Relaxed structures from a DFT study of SiH2Cl adsorbed on W(110)

They can include metastable forms and reference structures, such as a clean host or a free molecule. Learned potentials proposed many of the starting structures, and made any amorphous part.

A slab (ClH2SiW64), relaxed in rev-vdW-DF2 with the first 32 atoms held:
68
Lattice="10.9878 0 0 -3.6626 10.3594 0 0 0 25" pbc="T T F"
W 0 0 6
W 2.747 0 6
W 5.494 0 6
W 8.241 0 6
W -0.916 2.59 6
W 1.831 2.59 6
W 4.578 2.59 6
W 7.325 2.59 6
W -1.831 5.18 6
W 0.916 5.18 6
W 3.663 5.18 6
W 6.41 5.18 6
W -2.747 7.769 6
W 0 7.769 6
W 2.747 7.769 6
W 5.494 7.769 6
W 0.916 1.295 8.243
W 3.663 1.295 8.243
W 6.41 1.295 8.243
W 9.156 1.295 8.243
W 0 3.885 8.243
W 2.747 3.885 8.243
W 5.494 3.885 8.243
W 8.241 3.885 8.243
W -0.916 6.475 8.243
W 1.831 6.475 8.243
W 4.578 6.475 8.243
W 7.325 6.475 8.243
W -1.831 9.064 8.243
W 0.916 9.064 8.243
W 3.663 9.064 8.243
W 6.41 9.064 8.243
W -0.002 0.004 10.488
W 5.487 0.012 10.482
W 8.239 0.003 10.495
W -0.91 2.587 10.487
W 1.846 2.582 10.5
W 4.592 2.599 10.487
W 7.347 2.607 10.461
W -1.828 5.184 10.495
W 0.92 5.172 10.486
W 3.66 5.183 10.488
W 6.405 5.184 10.494
W -0.008 7.747 10.465
W 2.738 7.777 10.496
W 5.486 7.775 10.495
W 8.232 7.771 10.493
W -0.91 10.348 10.493
W 8.231 3.872 12.644
W -0.923 6.465 12.641
W -1.857 9.058 12.639
W 0.905 1.293 12.67
W 3.611 1.333 12.747
W 6.447 1.325 12.66
W 9.168 1.287 12.665
W -0.002 3.877 12.655
W 2.738 3.902 12.669
W 5.484 3.898 12.655
W 1.84 6.45 12.658
W 4.571 6.492 12.663
W 7.319 6.468 12.664
W 0.903 9.018 12.687
W 3.672 9.073 12.688
W 6.395 9.065 12.663
Si 5.156 0.31 14.529
H 0.82 9.096 14.527
H 3.599 1.169 14.575
Cl 5.413 0.327 16.578

A slab (ClH2SiW64), relaxed in rev-vdW-DF2 with the first 32 atoms held:
68
Lattice="10.9878 0 0 -3.6626 10.3594 0 0 0 25" pbc="T T F"
W 0 0 6
W 2.747 0 6
W 5.494 0 6
W 8.241 0 6
W -0.916 2.59 6
W 1.831 2.59 6
W 4.578 2.59 6
W 7.325 2.59 6
W -1.831 5.18 6
W 0.916 5.18 6
W 3.663 5.18 6
W 6.41 5.18 6
W -2.747 7.769 6
W 0 7.769 6
W 2.747 7.769 6
W 5.494 7.769 6
W 0.916 1.295 8.243
W 3.663 1.295 8.243
W 6.41 1.295 8.243
W 9.156 1.295 8.243
W 0 3.885 8.243
W 2.747 3.885 8.243
W 5.494 3.885 8.243
W 8.241 3.885 8.243
W -0.916 6.475 8.243
W 1.831 6.475 8.243
W 4.578 6.475 8.243
W 7.325 6.475 8.243
W -1.831 9.064 8.243
W 0.916 9.064 8.243
W 3.663 9.064 8.243
W 6.41 9.064 8.243
W 5.489 0.004 10.492
W 8.241 0 10.496
W 1.821 2.586 10.492
W 4.569 2.596 10.494
W 7.32 2.593 10.492
W 10.061 2.577 10.47
W -1.824 5.174 10.497
W 0.925 5.173 10.474
W 3.663 5.191 10.492
W 6.412 5.179 10.483
W -2.742 7.766 10.486
W 0.007 7.765 10.497
W 2.755 7.784 10.47
W 5.501 7.768 10.493
W -3.659 10.353 10.493
W -0.914 10.358 10.483
W 0.926 1.284 12.646
W 9.153 1.29 12.648
W 4.592 6.468 12.646
W 3.666 9.069 12.648
W 3.661 1.294 12.665
W 6.407 1.297 12.659
W -0.025 3.877 12.712
W 2.78 3.861 12.709
W 5.494 3.886 12.665
W 8.224 3.885 12.659
W -0.949 6.498 12.653
W 1.831 6.501 12.712
W 7.329 6.468 12.658
W -1.824 9.062 12.658
W 0.91 9.081 12.659
W 6.411 9.063 12.656
H -0.223 4.144 14.526
H 1.513 6.599 14.526
Si 1.353 4.87 14.577
Cl 1.424 4.82 16.639

A slab (ClH2SiW64), relaxed in rev-vdW-DF2 with the first 32 atoms held:
68
Lattice="10.9878 0 0 -3.6626 10.3594 0 0 0 25" pbc="T T F"
W 0 0 6
W 2.747 0 6
W 5.494 0 6
W 8.241 0 6
W -0.916 2.59 6
W 1.831 2.59 6
W 4.578 2.59 6
W 7.325 2.59 6
W -1.831 5.18 6
W 0.916 5.18 6
W 3.663 5.18 6
W 6.41 5.18 6
W -2.747 7.769 6
W 0 7.769 6
W 2.747 7.769 6
W 5.494 7.769 6
W 0.916 1.295 8.243
W 3.663 1.295 8.243
W 6.41 1.295 8.243
W 9.156 1.295 8.243
W 0 3.885 8.243
W 2.747 3.885 8.243
W 5.494 3.885 8.243
W 8.241 3.885 8.243
W -0.916 6.475 8.243
W 1.831 6.475 8.243
W 4.578 6.475 8.243
W 7.325 6.475 8.243
W -1.831 9.064 8.243
W 0.916 9.064 8.243
W 3.663 9.064 8.243
W 6.41 9.064 8.243
W 0.006 0.007 10.493
W 5.493 0.001 10.485
W 8.237 0.004 10.492
W 1.829 2.583 10.486
W 4.569 2.598 10.494
W 7.32 2.591 10.49
W 10.067 2.588 10.491
W 0.916 5.166 10.484
W 3.647 5.182 10.494
W 6.404 5.185 10.496
W 9.153 5.181 10.486
W -2.741 7.768 10.486
W 0.009 7.763 10.493
W 2.762 7.772 10.491
W 5.516 7.785 10.461
W -0.913 10.356 10.487
W 0.906 1.281 12.649
W 3.664 1.271 12.645
W -0.02 3.873 12.636
W 6.405 9.051 12.645
W 6.405 1.3 12.66
W 9.149 1.289 12.664
W 2.734 3.857 12.719
W 5.514 3.89 12.659
W 8.238 3.881 12.658
W -0.93 6.475 12.665
W 1.783 6.499 12.707
W 4.619 6.488 12.681
W 7.339 6.471 12.667
W -1.833 9.056 12.658
W 0.91 9.08 12.659
W 3.663 9.076 12.657
H 1.69 6.485 14.565
Si 3.33 6.12 14.756
Cl 2.964 3.942 15.278
H 3.359 6.639 16.16

A slab (ClH2SiW64), relaxed in rev-vdW-DF2 with the first 32 atoms held:
68
Lattice="10.9878 0 0 -3.6626 10.3594 0 0 0 25" pbc="T T F"
W 0 0 6
W 2.747 0 6
W 5.494 0 6
W 8.241 0 6
W -0.916 2.59 6
W 1.831 2.59 6
W 4.578 2.59 6
W 7.325 2.59 6
W -1.831 5.18 6
W 0.916 5.18 6
W 3.663 5.18 6
W 6.41 5.18 6
W -2.747 7.769 6
W 0 7.769 6
W 2.747 7.769 6
W 5.494 7.769 6
W 0.916 1.295 8.243
W 3.663 1.295 8.243
W 6.41 1.295 8.243
W 9.156 1.295 8.243
W 0 3.885 8.243
W 2.747 3.885 8.243
W 5.494 3.885 8.243
W 8.241 3.885 8.243
W -0.916 6.475 8.243
W 1.831 6.475 8.243
W 4.578 6.475 8.243
W 7.325 6.475 8.243
W -1.831 9.064 8.243
W 0.916 9.064 8.243
W 3.663 9.064 8.243
W 6.41 9.064 8.243
W 5.491 0.007 10.486
W 8.237 0.002 10.492
W 1.821 2.591 10.493
W 4.565 2.599 10.492
W 7.317 2.592 10.487
W 10.058 2.582 10.477
W -1.831 5.177 10.493
W 0.92 5.17 10.484
W 3.651 5.188 10.493
W 6.408 5.179 10.486
W -2.741 7.765 10.494
W 0.006 7.764 10.494
W 2.752 7.786 10.47
W 5.498 7.769 10.493
W -3.658 10.355 10.495
W -0.913 10.357 10.485
W 0.927 1.25 12.649
W 3.655 1.276 12.644
W 5.5 3.893 12.648
W 4.599 6.493 12.639
W 3.667 9.084 12.644
W 6.41 1.307 12.654
W 9.138 1.304 12.669
W -0.038 3.866 12.707
W 2.763 3.869 12.737
W 8.209 3.909 12.652
W -0.935 6.474 12.679
W 1.841 6.515 12.683
W 7.328 6.486 12.667
W -1.828 9.052 12.665
W 0.913 9.077 12.652
W 6.419 9.065 12.662
H -0.356 2.175 13.756
Si 1.054 5.003 14.617
H 1.964 6.385 14.577
Cl 2.979 3.84 15.272
